Relaxed structures from a DFT study of In on As's site near the interface of Al2O3 on In-terminated InAs(001)

They can include metastable forms and reference structures, such as a clean host or a free molecule. Learned potentials proposed many of the starting structures, and made any amorphous part.

A periodic cell (Al62As39H2In49O104, charge +1, net moment 1 μB), relaxed in r2SCAN:
256
Lattice="12.2171 0 0 0 12.2171 0 -0.1269 -0.2775 28.9809" pbc="T T T"
In 3.285 5.466 0.001
In 2.676 0.209 0.314
In 6.304 8.745 0.497
In 11.943 9.087 0.506
In 6.168 3.02 0.6
In 8.955 6.142 0.586
In 9.213 11.863 0.639
As 1.356 4.236 1.414
As 4.418 7.354 1.636
As 4.395 1.528 1.847
As 1.445 10.633 1.79
As 10.713 1.404 1.867
As 7.381 10.627 1.98
As 7.522 4.611 2.138
As 10.624 7.475 2.082
In 0.072 5.863 3.241
In 2.998 9.019 3.214
In 2.836 3.058 3.306
In 5.885 -0.023 3.435
In 9.144 2.982 3.385
In 9.032 9.095 3.419
In 0.006 12.154 3.43
In 5.874 6.085 3.489
As 1.484 7.515 4.801
As 7.531 1.469 4.881
As 4.359 4.506 4.932
As 10.697 4.489 4.888
As 7.482 7.599 4.939
As 4.419 10.561 4.885
As 10.593 10.662 4.883
As 1.464 1.498 4.95
In 9.097 6.049 6.348
In 12.149 9.09 6.313
In 9.044 -0.06 6.434
In 5.959 2.976 6.393
In 2.962 12.139 6.443
In 12.144 2.997 6.488
In 2.931 6.081 6.484
In 5.992 9.119 6.467
As 7.497 4.557 7.872
As 10.576 7.642 7.858
As 1.411 10.608 7.929
As 4.465 1.467 7.993
As 10.577 1.479 7.98
As 1.394 4.572 8.019
As 4.499 7.576 8.004
As 7.507 10.659 7.989
In 8.936 2.987 9.399
In 5.983 -0.059 9.544
In 12.113 -0.077 9.475
In 2.92 3.023 9.518
In 5.996 5.991 9.522
In 12.046 6.175 9.46
In 9.041 9.09 9.47
In 2.999 9.164 9.483
As 1.507 7.588 10.947
As 1.345 1.51 11.041
As 7.524 1.499 11.046
As 7.513 7.548 11.027
As 10.573 10.623 10.983
As 4.483 4.469 11.089
As 4.458 10.668 11.094
In 10.603 4.579 11.218
In 0.023 9.158 12.411
In 9.065 -0.052 12.51
In 2.918 0.036 12.579
In 2.956 6.073 12.566
In 5.862 8.965 12.622
In 5.965 2.905 12.651
In 12.005 2.776 12.828
In 8.583 6.529 13.242
As 7.445 10.67 13.943
As 10.906 7.576 13.99
As 1.283 10.816 14.038
As 1.528 4.351 14.06
As 10.581 1.165 14.339
As 4.518 1.339 14.274
As 7.433 4.394 14.266
As 4.436 7.426 14.255
H 7.769 7.651 14.393
In 9.301 9.362 15.197
In 2.933 9.37 15.364
In 0.108 5.917 15.533
In 8.891 2.68 15.594
In 3.314 3.227 15.614
In 6.026 11.914 15.812
In 11.96 11.875 16.033
O 7.311 1.434 16.25
In 6.158 5.742 16.201
O 11.083 9.955 16.309
O 4.714 10.097 16.275
O 4.218 4.852 16.631
O 10.731 5.439 16.627
O 6.677 7.771 16.715
O 1.59 6.584 16.956
O 1.54 -0.048 17.202
Al 5.191 8.639 17.169
O 8.342 10.125 17.197
O 2.488 2.573 17.435
O 1.826 9.446 17.398
O 7.886 5.253 17.478
Al 9.468 6.112 17.515
O 9.45 7.905 17.539
O 9.444 2.989 17.589
Al 3.182 5.92 17.634
O 11.67 1.319 17.691
O 4.134 7.389 17.704
Al 10.708 9.195 17.838
Al 7.744 8.569 17.898
Al 7.297 1.345 17.994
Al 1.167 1.49 17.997
O 6.112 0.029 18.085
Al 1.294 7.932 18.06
Al 2.004 10.933 18.344
O 6.026 9.478 18.531
O 8.801 0.641 18.59
Al 8.773 11.129 18.577
Al 8.426 3.943 18.674
Al 10.407 1.989 18.772
O 6.965 2.863 18.838
O 11.916 8.32 18.789
O 10.489 10.676 18.797
O 2.619 4.833 19.018
Al 5.24 11.046 18.985
O 3.561 11.095 18.968
Al 2.938 3.097 19.088
O 9.544 5.565 19.256
O 5.532 5.082 19.422
O 7.542 7.588 19.423
O 2.121 7.343 19.463
O 1.694 1.935 19.687
O 11.738 3.322 19.661
O 0.881 11.407 19.786
O 8.128 10.098 19.868
Al 6.243 6.488 20.005
O 4.327 2.584 20.079
O 9.359 3.152 20.098
Al 5.866 3.519 20.073
Al 11.312 11.451 20.132
O -0.046 5.995 20.176
O 10.767 0.907 20.325
Al 10.85 4.733 20.255
Al 6.588 9.092 20.328
Al 1.739 5.654 20.389
O 5.205 7.847 20.407
Al 11.624 7.679 20.491
Al 3.464 7.822 20.479
Al 8.93 6.582 20.713
O 9.884 8.069 20.82
O 5.629 10.652 20.759
Al 0.571 2.694 20.987
O 2.979 9.341 21.222
Al 1.657 -0.127 21.299
O 7.365 6.066 21.313
Al 9.976 2.129 21.411
Al 8.993 9.686 21.4
O 3.404 -0.024 21.547
O 1.499 4.174 21.509
O 3.038 6.401 21.455
O 10.65 10.479 21.481
O 5.976 1.008 21.642
Al 4.258 1.568 21.61
O 6.715 3.536 21.621
O 10.05 5.479 21.694
O 0.294 8.172 21.887
Al 4.115 10.534 21.913
O 7.405 8.782 21.983
O 1.006 1.284 22.058
O 11.33 2.793 22.32
O 0.874 10.881 22.349
O 8.33 11.165 22.288
Al 6.624 11.673 22.275
Al 1.645 9.268 22.438
O 8.766 1.661 22.541
Al 7.029 2.115 22.642
Al 7.029 5.119 22.759
O 3.856 2.612 22.91
Al 3.963 6.359 22.93
O 5.22 5.119 22.971
Al 11.472 10.765 23.044
O 4.81 7.855 23.145
O 5.383 10.84 23.161
Al 1.353 4.561 23.275
O -0.006 5.628 23.402
Al 6.514 8.116 23.421
Al 8.976 0.116 23.534
O 10.874 0.205 23.459
Al 0.007 1.587 23.519
O 8.487 4.403 23.495
Al 10.298 5.219 23.5
O 3.026 10.354 23.566
Al -0.01 7.469 23.742
O 7.13 0.482 23.818
O 1.775 8.193 23.798
Al 4.757 3.684 23.901
O 2.743 5.505 23.996
O 7.176 6.577 24.02
O 11.54 9.377 24.108
O 6.347 2.83 24.176
O 0.963 3.103 24.196
O 10.359 6.882 24.218
Al 4.27 11.273 24.421
O 4.509 0.65 25.028
Al 2.683 9.143 25.017
O 6.559 9.051 24.988
O 8.954 11.255 24.988
O 0.726 0.837 25.147
Al 8.366 3.618 25.083
O 10.132 4.117 25.179
Al 6.486 1.247 25.347
O 4.498 4.527 25.513
O 0.301 7.509 25.631
Al 7.472 10.439 25.575
Al 3.33 5.9 25.672
O 3.569 7.699 25.724
O 8.192 1.984 25.84
Al 1.309 2.432 25.796
Al 7.311 6.382 25.812
O 4.205 10.124 25.765
Al 11.994 9.289 25.855
Al 10.446 6.956 25.973
O 1.451 10.116 25.967
O 7.274 4.593 26.142
Al 5.186 8.397 26.2
O 6.441 11.719 26.248
O 11.41 10.943 26.362
Al 0.724 11.764 26.375
O 8.755 7.078 26.508
Al 4.091 1.382 26.588
O 2.787 2.421 26.61
O 5.862 6.856 26.625
Al 9.724 11.087 26.628
O 5.636 2.237 26.683
Al 5.659 4.039 26.747
Al 10.931 4.026 26.738
O 10.685 8.506 26.849
O 0.2 3.12 26.944
O 2.245 5.647 27.036
O 11.365 5.719 26.985
O 8.369 9.944 26.984
Al 0.72 6.604 27.128
Al 5.079 10.964 27.111
Al 8.733 1.786 27.558
O 4.01 -0.026 27.711
O 9.498 0.205 27.694
O 5.462 9.386 27.734
O 10.067 2.911 27.809
Al 9.093 8.553 27.764
O 0.976 0.383 27.94
H 9.139 5.016 28.131
O 5.005 4.261 28.372
O 0.898 7.644 28.462
O 7.557 1.647 28.807
In 11.931 2.073 28.751
O 10.039 9.806 28.897
O 8.034 7.748 28.962

A periodic cell (Al62As39H2In49O104, charge +2), relaxed in r2SCAN:
256
Lattice="12.2171 0 0 0 12.2171 0 -0.1269 -0.2775 28.9809" pbc="T T T"
In 3.287 5.472 0.01
In 2.673 0.215 0.316
In 6.311 8.76 0.506
In 11.949 9.091 0.509
In 6.171 3.026 0.603
In 8.972 6.156 0.598
In 9.221 11.863 0.628
As 1.374 4.237 1.432
As 4.429 7.363 1.643
As 4.407 1.53 1.849
As 1.456 10.633 1.794
As 10.716 1.406 1.867
As 7.395 10.643 1.987
As 7.537 4.615 2.138
As 10.644 7.484 2.099
In 0.101 5.871 3.245
In 3.019 9.031 3.222
In 2.878 3.076 3.317
In 5.909 0.001 3.446
In 9.162 2.994 3.389
In 9.059 9.121 3.419
In 0.029 12.169 3.424
In 5.903 6.104 3.486
As 1.512 7.52 4.817
As 1.501 1.504 4.941
As 7.561 1.487 4.907
As 4.423 4.513 4.949
As 10.72 4.499 4.894
As 7.513 7.622 4.934
As 4.45 10.573 4.892
As 10.611 10.695 4.892
In 9.121 6.071 6.336
In 12.175 9.118 6.299
In 3.001 -0.057 6.441
In 6.037 3.018 6.445
In 9.071 -0.039 6.465
In 12.175 2.991 6.466
In 2.999 6.1 6.481
In 6.04 9.15 6.465
As 10.56 7.7 7.847
As 1.454 10.612 7.915
As 4.507 1.494 7.996
As 10.639 1.485 8.006
As 1.457 4.55 7.979
As 7.59 4.606 7.95
As 4.59 7.576 8.004
As 7.532 10.681 8.029
In 12.134 6.23 9.299
In 9.138 3.093 9.446
In 3.079 9.182 9.433
In 2.952 3.017 9.527
In 9.024 9.092 9.53
In 12.157 12.106 9.482
In 6.061 0.038 9.568
In 6.043 6.014 9.593
As 1.585 7.595 10.868
As 1.374 1.482 11.036
As 10.577 10.623 11.009
As 7.62 1.642 11.066
As 4.496 4.473 11.101
As 4.476 10.733 11.056
As 7.518 7.574 11.169
In 10.865 4.78 11.353
In -0.042 9.018 12.354
In 9.086 0.001 12.491
In 2.887 -0.012 12.592
In 2.943 6.055 12.562
In 5.77 9.012 12.596
In 5.987 2.969 12.697
In 12.021 2.693 12.82
As 11.219 6.692 13.227
In 8.631 6.513 13.347
As 7.344 10.79 13.852
As 1.195 10.718 13.991
As 1.626 4.202 14.053
As 4.536 1.305 14.245
As 4.415 7.437 14.24
As 10.523 1.199 14.375
As 7.285 4.535 14.428
H 8.787 7.799 14.781
In 2.913 9.36 15.325
In 9.009 9.555 15.334
In 0.151 5.712 15.512
In 8.816 2.75 15.604
In 3.36 3.136 15.659
In 5.995 11.938 15.828
In 11.903 11.82 15.972
O 10.948 9.851 16.21
O 7.283 1.46 16.27
O 4.69 10.106 16.251
In 6.015 5.825 16.459
O 10.714 5.739 16.6
O 4.155 4.743 16.728
O 6.794 7.903 16.655
O 1.6 6.542 16.912
Al 5.245 8.657 17.097
O 1.45 -0.123 17.17
O 8.216 10.251 17.21
O 2.469 2.463 17.438
O 1.823 9.393 17.372
O 4.391 7.194 17.529
O 9.46 3.067 17.579
O 7.851 5.32 17.555
Al 9.416 6.218 17.559
O 11.63 1.318 17.68
Al 3.162 5.899 17.716
O 9.405 8.006 17.676
Al 10.735 9.184 17.829
Al 1.122 1.418 17.993
Al 7.252 1.365 18.013
Al 1.282 7.876 18.023
Al 7.718 8.669 17.993
O 6.066 0.052 18.104
Al 1.968 10.887 18.323
O 5.968 9.476 18.538
O 8.772 0.689 18.608
Al 8.767 11.182 18.59
Al 8.424 3.974 18.689
O 10.49 10.7 18.733
Al 10.398 2.025 18.763
O 6.954 2.899 18.837
O 11.951 8.329 18.803
O 3.519 11.102 18.939
O 2.569 4.743 19.038
Al 5.197 11.053 18.988
Al 2.909 3.015 19.077
O 9.564 5.597 19.269
O 2.324 7.249 19.275
O 5.477 5.088 19.432
O 7.483 7.593 19.443
O 1.654 1.868 19.694
O 11.741 3.338 19.657
O 8.116 10.063 19.819
O 0.857 11.388 19.763
Al 6.214 6.479 20.027
O 4.31 2.555 20.071
O 9.357 3.17 20.095
Al 5.832 3.52 20.072
Al 11.297 11.458 20.109
O -0.014 6.016 20.165
O 10.758 0.916 20.312
Al 10.864 4.75 20.257
Al 6.533 9.08 20.346
Al 1.736 5.571 20.407
O 5.162 7.831 20.412
Al 11.601 7.681 20.505
Al 3.434 7.812 20.513
Al 8.92 6.574 20.736
O 9.862 8.067 20.83
O 5.595 10.644 20.756
Al 0.541 2.667 20.994
O 2.935 9.339 21.204
Al 1.636 -0.12 21.27
O 7.354 6.047 21.316
Al 9.954 2.13 21.405
Al 8.964 9.679 21.385
O 10.623 10.48 21.447
O 3.382 -0.034 21.535
O 1.476 4.137 21.531
O 2.951 6.412 21.475
O 5.954 1 21.636
Al 4.238 1.556 21.613
O 6.685 3.533 21.616
O 10.063 5.487 21.697
O 0.289 8.178 21.877
Al 4.081 10.526 21.916
O 7.373 8.782 21.981
O 0.986 1.271 22.069
O 11.309 2.782 22.315
O 0.849 10.887 22.326
O 8.302 11.165 22.253
Al 6.595 11.671 22.279
O 8.74 1.656 22.524
Al 1.621 9.281 22.45
Al 7.006 2.111 22.635
Al 7 5.11 22.768
O 3.835 2.605 22.906
Al 3.916 6.357 22.942
O 5.182 5.119 22.955
Al 11.449 10.76 23.02
O 4.776 7.852 23.117
O 5.355 10.831 23.158
Al 1.33 4.542 23.292
O 10.847 0.195 23.445
O -0.018 5.623 23.401
Al 6.479 8.109 23.422
Al 8.952 0.109 23.516
Al -0.015 1.572 23.525
O 8.473 4.405 23.488
Al 10.288 5.215 23.508
O 3 10.346 23.558
Al -0.016 7.46 23.748
O 7.11 0.477 23.808
O 1.769 8.181 23.79
Al 4.733 3.68 23.898
O 2.719 5.487 24.01
O 7.139 6.569 24.02
O 11.536 9.374 24.09
O 6.329 2.831 24.165
O 0.929 3.089 24.206
O 10.349 6.88 24.218
Al 4.245 11.265 24.423
O 4.49 0.643 25.023
O 6.533 9.039 24.989
Al 2.664 9.129 25.023
O 8.927 11.241 24.965
Al 8.356 3.615 25.078
O 0.702 0.826 25.15
O 10.122 4.115 25.173
Al 6.471 1.241 25.342
O 4.49 4.522 25.511
O 0.3 7.51 25.627
Al 7.452 10.425 25.576
Al 3.319 5.887 25.683
O 3.56 7.686 25.718
O 8.179 1.979 25.828
Al 1.288 2.419 25.803
Al 7.293 6.377 25.816
Al 11.977 9.284 25.846
O 4.182 10.117 25.766
Al 10.426 6.95 25.974
O 1.435 10.109 25.964
O 7.265 4.587 26.14
Al 5.17 8.387 26.213
O 6.424 11.711 26.239
O 11.391 10.938 26.349
Al 0.708 11.754 26.378
O 8.737 7.078 26.505
Al 4.078 1.379 26.584
O 2.774 2.417 26.603
O 5.845 6.846 26.634
Al 9.706 11.097 26.601
O 5.624 2.231 26.674
Al 5.65 4.032 26.746
Al 10.92 4.025 26.736
O 10.676 8.499 26.843
O 0.188 3.117 26.953
O 2.236 5.643 27.047
O 11.358 5.717 26.976
O 8.365 9.946 26.98
Al 0.71 6.604 27.127
Al 5.062 10.96 27.109
Al 8.721 1.787 27.549
O 3.998 -0.027 27.709
O 9.491 0.207 27.68
O 5.453 9.385 27.736
O 10.05 2.914 27.804
Al 9.092 8.56 27.766
O 0.965 0.376 27.941
H 9.16 5.036 28.14
O 5 4.256 28.372
O 0.893 7.646 28.459
O 7.548 1.647 28.799
In 11.917 2.069 28.75
O 10.042 9.8 28.902
O 8.037 7.755 28.967

A periodic cell (Al62As39H2In49O104, charge +3, net moment 1 μB), relaxed in r2SCAN:
256
Lattice="12.2171 0 0 0 12.2171 0 -0.1269 -0.2775 28.9809" pbc="T T T"
In 3.284 5.449 -0.001
In 2.671 0.196 0.308
In 6.303 8.732 0.488
In 11.943 9.081 0.48
In 6.171 2.987 0.576
In 8.969 6.131 0.558
In 9.193 11.866 0.607
As 1.37 4.209 1.411
As 4.426 7.338 1.634
As 4.409 1.503 1.839
As 1.456 10.608 1.779
As 10.717 1.373 1.865
As 7.388 10.617 1.971
As 7.543 4.583 2.105
As 10.647 7.451 2.059
In 0.113 5.853 3.203
In 3.019 9.01 3.201
In 2.868 3.047 3.286
In 5.906 -0.029 3.428
In 9.159 2.963 3.356
In 9.055 9.08 3.366
In 0.028 12.127 3.411
In 5.917 6.075 3.452
As 1.513 7.494 4.8
As 1.498 1.475 4.923
As 7.563 1.457 4.887
As 4.418 4.491 4.907
As 10.718 4.484 4.851
As 7.516 7.598 4.914
As 4.448 10.546 4.881
As 10.615 10.623 4.867
In 9.136 6.046 6.29
In 12.169 9.057 6.299
In 6.008 2.99 6.388
In 12.175 2.992 6.41
In 3.031 6.094 6.442
In 6.046 9.129 6.445
In 2.999 12.134 6.418
In 9.07 12.11 6.403
As 10.664 1.429 7.928
As 1.493 4.518 7.93
As 7.546 4.612 7.896
As 10.553 7.629 7.881
As 1.449 10.58 7.892
As 4.514 1.463 7.974
As 4.606 7.554 8
As 7.544 10.649 8.018
In 8.855 2.791 9.174
In 0.035 6.214 9.245
In 3.085 9.165 9.402
In 6.035 -0.019 9.55
In 2.988 3.01 9.496
In 9.029 9.072 9.536
In 12.155 12.073 9.452
In 6.052 6.011 9.614
As 1.579 7.623 10.901
As 1.422 1.44 10.975
As 10.572 10.639 10.99
As 7.56 1.601 11.083
As 4.48 4.486 11.1
As 4.466 10.701 11.059
As 7.549 7.559 11.186
In 11.308 5.169 11.733
In 0.024 9.16 12.37
In 9.101 0.012 12.488
In 2.936 0.015 12.597
In 2.975 6.099 12.581
In 5.797 9.016 12.6
In 5.983 3.023 12.707
In 12.156 2.636 12.768
In 8.603 6.596 13.441
As 11.17 7.068 13.542
As 7.351 10.823 13.847
As 1.234 10.812 14.029
As 1.585 4.287 14.062
As 4.553 1.345 14.252
As 10.532 1.277 14.325
As 4.428 7.47 14.258
As 7.284 4.563 14.445
H 8.474 7.851 14.861
In 2.916 9.39 15.342
In 9.007 9.578 15.335
In 8.819 2.79 15.615
In 0.125 5.787 15.574
In 3.341 3.162 15.654
In 6.002 11.95 15.846
In 11.883 11.882 15.994
O 10.936 9.901 16.21
O 7.304 1.463 16.265
O 4.706 10.12 16.251
In 6.005 5.829 16.514
O 10.657 5.624 16.607
O 4.13 4.768 16.724
O 6.775 7.893 16.694
O 1.587 6.566 16.937
Al 5.24 8.672 17.121
O 1.447 -0.098 17.177
O 8.215 10.253 17.215
O 2.447 2.497 17.43
O 1.831 9.418 17.376
O 4.368 7.214 17.532
O 9.439 3.055 17.591
O 7.839 5.316 17.57
Al 9.405 6.211 17.571
O 11.615 1.322 17.663
Al 3.148 5.919 17.737
O 9.416 8.005 17.655
Al 10.734 9.202 17.826
Al 1.111 1.443 17.995
Al 7.266 1.377 18.012
Al 1.291 7.908 18.043
Al 7.723 8.671 18.004
O 6.079 0.061 18.102
Al 1.971 10.915 18.33
O 8.778 0.691 18.613
O 5.967 9.491 18.55
Al 8.766 11.184 18.599
Al 8.419 3.975 18.708
O 10.489 10.709 18.74
Al 10.382 2.017 18.771
O 6.947 2.901 18.841
O 11.948 8.344 18.801
O 3.528 11.13 18.932
O 2.565 4.756 19.047
Al 5.204 11.071 19.001
Al 2.902 3.029 19.079
O 9.556 5.594 19.279
O 2.329 7.263 19.285
O 5.484 5.096 19.419
O 7.488 7.596 19.449
O 1.649 1.881 19.687
O 11.735 3.336 19.653
O 8.119 10.058 19.819
O 0.859 11.393 19.771
Al 6.219 6.483 20.035
O 4.302 2.563 20.07
O 9.351 3.163 20.1
Al 5.826 3.526 20.074
Al 11.299 11.457 20.122
O -0.017 6.023 20.16
O 10.761 0.917 20.314
Al 10.867 4.752 20.26
Al 1.73 5.577 20.419
O 5.165 7.834 20.413
Al 6.532 9.085 20.353
Al 11.599 7.688 20.507
Al 3.438 7.817 20.528
Al 8.923 6.571 20.751
O 9.862 8.068 20.832
O 5.597 10.652 20.765
Al 0.537 2.667 20.994
O 2.935 9.347 21.207
Al 1.637 -0.127 21.285
O 7.354 6.049 21.324
Al 9.955 2.13 21.412
Al 8.963 9.68 21.391
O 3.382 -0.032 21.54
O 1.47 4.138 21.532
O 2.95 6.415 21.481
O 10.623 10.476 21.455
O 5.95 1.006 21.637
Al 4.234 1.56 21.614
O 6.68 3.539 21.617
O 10.066 5.483 21.703
O 0.293 8.176 21.878
Al 4.081 10.529 21.927
O 7.374 8.784 21.985
O 0.987 1.271 22.066
O 8.299 11.172 22.247
O 11.311 2.783 22.317
O 0.845 10.884 22.335
Al 6.592 11.677 22.282
O 8.738 1.66 22.529
Al 1.622 9.28 22.456
Al 7.003 2.115 22.636
Al 6.997 5.112 22.776
O 3.829 2.609 22.907
Al 3.914 6.359 22.948
O 5.179 5.122 22.959
Al 11.446 10.756 23.031
O 4.774 7.857 23.113
O 5.357 10.834 23.166
Al 1.329 4.537 23.296
O 10.846 0.195 23.447
O -0.018 5.619 23.403
Al 6.477 8.11 23.425
Al 8.95 0.111 23.513
Al -0.012 1.569 23.527
O 8.472 4.405 23.491
Al 10.289 5.21 23.514
O 3 10.347 23.562
O 7.108 0.479 23.809
Al -0.016 7.454 23.75
O 1.77 8.177 23.794
Al 4.73 3.682 23.899
O 2.717 5.483 24.012
O 7.136 6.57 24.026
O 11.536 9.364 24.094
O 6.325 2.832 24.169
O 0.929 3.085 24.21
O 10.35 6.875 24.224
Al 4.244 11.268 24.429
O 4.493 0.647 25.028
O 6.532 9.036 24.993
Al 2.67 9.125 25.026
O 8.926 11.237 24.956
O 0.71 0.818 25.148
Al 8.354 3.614 25.08
O 10.121 4.109 25.178
Al 6.468 1.24 25.343
O 4.49 4.521 25.514
O 0.298 7.498 25.631
Al 7.452 10.422 25.575
Al 3.315 5.881 25.683
O 3.566 7.678 25.718
O 8.176 1.977 25.831
Al 1.289 2.412 25.805
Al 7.297 6.38 25.82
Al 11.983 9.274 25.849
O 4.182 10.114 25.768
Al 10.432 6.946 25.98
O 1.438 10.098 25.969
O 7.265 4.588 26.14
Al 5.172 8.384 26.215
O 6.426 11.709 26.241
O 11.395 10.929 26.34
Al 0.712 11.744 26.373
O 8.741 7.086 26.505
Al 4.078 1.38 26.589
O 2.772 2.416 26.614
Al 9.711 11.098 26.586
O 5.628 2.23 26.687
Al 5.652 4.033 26.746
Al 10.916 4.017 26.742
O 5.854 6.848 26.651
O 10.689 8.491 26.863
O 0.179 3.099 26.953
O 2.235 5.629 27.046
O 11.356 5.709 26.987
O 8.373 9.948 26.977
Al 0.711 6.592 27.13
Al 5.064 10.958 27.109
Al 8.724 1.776 27.546
O 3.999 -0.029 27.71
O 9.516 0.207 27.669
O 5.454 9.384 27.736
O 10.044 2.91 27.817
Al 9.093 8.559 27.768
O 0.962 0.361 27.94
H 9.112 5.018 28.089
O 5.004 4.246 28.375
O 0.907 7.627 28.466
In 11.903 2.039 28.738
O 7.562 1.592 28.807
O 10.03 9.793 28.916
O 8.04 7.745 28.969
